RbScOSe (Pmm2)

This crystal was built from KLaOSe (Pmm2; itself a randomly generated crystal) by replacing K by Rb, then replacing La by Sc.

Method
The DFT code relaxed the cell in PBEsol, with the DFT code's soft PAW datasets, plane waves to 420 eV, Gaussian smearing of 0.1 eV. That geometry also served for the hybrid HSEsol. A copy was also relaxed with the machine-learned potential MACE-MPA-0 and r2SCAN.

Computing times, on virtual CPUs of a shared Intel Xeon (Granite Rapids) server
Method | k-points | One run
PBEsol | 9×7×7 | 55 s on 1 CPU
r2SCAN | 9×7×7 | 80 s on 1 CPU
HSEsol | 5×4×4 | 2.6 min on 1 CPU
MACE-MPA-0 | n/a | under 1 s on 1 CPU
One run is the wall time to compute the 4-atom cell from scratch, at fixed geometry with those k-points, plus any analysis of its bands, orbitals and charges, which differs between methods.

The cell's proportions changed by 44% as it relaxed. A machine-learned potential finds that this structure, once disturbed, distorts and gains at least 26 meV per atom.

Structure
data_RbScOSe
_symmetry_space_group_name_H-M 'Pmm2'
_symmetry_Int_Tables_number 25
_cell_length_a 3.551
_cell_length_b 4.473
_cell_length_c 6.583
_cell_angle_alpha 90
_cell_angle_beta 90
_cell_angle_gamma 90
loop_
_atom_site_label
_atom_site_fract_x
_atom_site_fract_y
_atom_site_fract_z
O1 0.5 0 0.8272
Rb1 0.5 0.5 0.5756
Se1 0 0.5 0.1596
Sc1 0 0 0.9675

Sc has 2 O at 2.00 and 2 Se at 2.57 Å.

Properties
Property | Method and value
Band gap (eV) | PBEsol gives 0.55, HSEsol gives 1.33, r2SCAN gives 0.95
Formation energy (eV/atom) | PBEsol gives −1.928, MACE-MPA-0 gives −1.989, r2SCAN gives −2.135
Volume per atom (Å³) | PBEsol gives 26.14, MACE-MPA-0 gives 27.33, r2SCAN gives 26.81
Bulk modulus (GPa) | MACE-MPA-0 gives 38
Harmonic-mean electron mass (m_e) | PBEsol gives 0.417, r2SCAN gives 0.481
Highest TO phonon at Γ (cm⁻¹) | PBEsol gives 457, MACE-MPA-0 gives 391

In PBEsol the gap is direct; the valence edge is mainly Se p.

Stability
At 0 K, PBEsol finds almost no stiffness against one strain.